Cs2KInH4 (Cm)

Cs2KInH4 was built from Cs3TlF4 (R3m; itself a constructed crystal) by replacing Tl by In, then replacing 33.3% of the Cs by K in an ordered pattern, then replacing F by H.

How was it computed?
We optimised the atoms and lattice with plane-wave r2SCAN in VASP, keeping the symmetry. For comparison we relaxed it with the hybrid HSE06 (VASP) and PBEsol (GPAW).

Computing times, on virtual CPUs of a shared Intel Xeon server
Method | k-points | One run
r2SCAN (VASP) | 4×5×4 | not given
r2SCAN (GPAW) | 4×5×4 | 4.5 min on 2 CPUs
PBEsol (GPAW) | 4×5×4 | 96 s on 2 CPUs
M08-SO (VASP) | 3×3×3 | not given
HSE06 (VASP) | 3×3×3 | not given
One run is the wall time to compute the 8-atom cell from scratch, at fixed geometry with those k-points, plus any analysis of its bands, orbitals and charges, which differs between methods. Semilocal runs correct the energies, forces and stresses of HSE06 (VASP) for a coarse k-mesh, and a single run's time leaves them out.

A machine-learned potential finds that this structure, once disturbed, distorts and gains at least 13 meV per atom. The HSE06 k-mesh is coarse, which can put its gap about 0.05 eV off.

Where are the atoms?
The crystal is monoclinic (Cm). Its primitive cell in fractional coordinates:
a, b, c = 6.155, 5.626, 6.155 Å; α, β, γ = 90.35°, 87.05°, 90.35°
H 0.1936 0.165 0.1936
H 0.6916 0.036 0.6916
H 0.6277 0.6554 0.9572
H 0.9572 0.6554 0.6277
K 0.2206 0.6664 0.2206
Cs 0.1894 0.1737 0.6969
Cs 0.6969 0.1737 0.1894
In 0.6516 0.7031 0.6516

What is known of its stability?
At 0 K, r2SCAN finds a vibration that is very soft or unstable.

What does the calculation predict?
Property | r2SCAN | HSE06 | PBEsol
Band gap (eV) | 1.40 | 1.72 | 0.97
Formation energy (eV/atom) | −0.231 | −0.157 | −0.170
Volume per atom (Å³) | 26.61 | 27.09 | 25.17
Harmonic-mean electron mass (m_e) | 0.624 | n/a | 0.616

In r2SCAN the gap is indirect; the valence edge is mainly In p and In s; the conduction edge is mainly Cs d and K s. M08-SO typically makes a semiconductor's gap 1.7 eV too wide. The hybrid M08-SO in the program VASP disagrees on the band gap, giving 2.97 eV.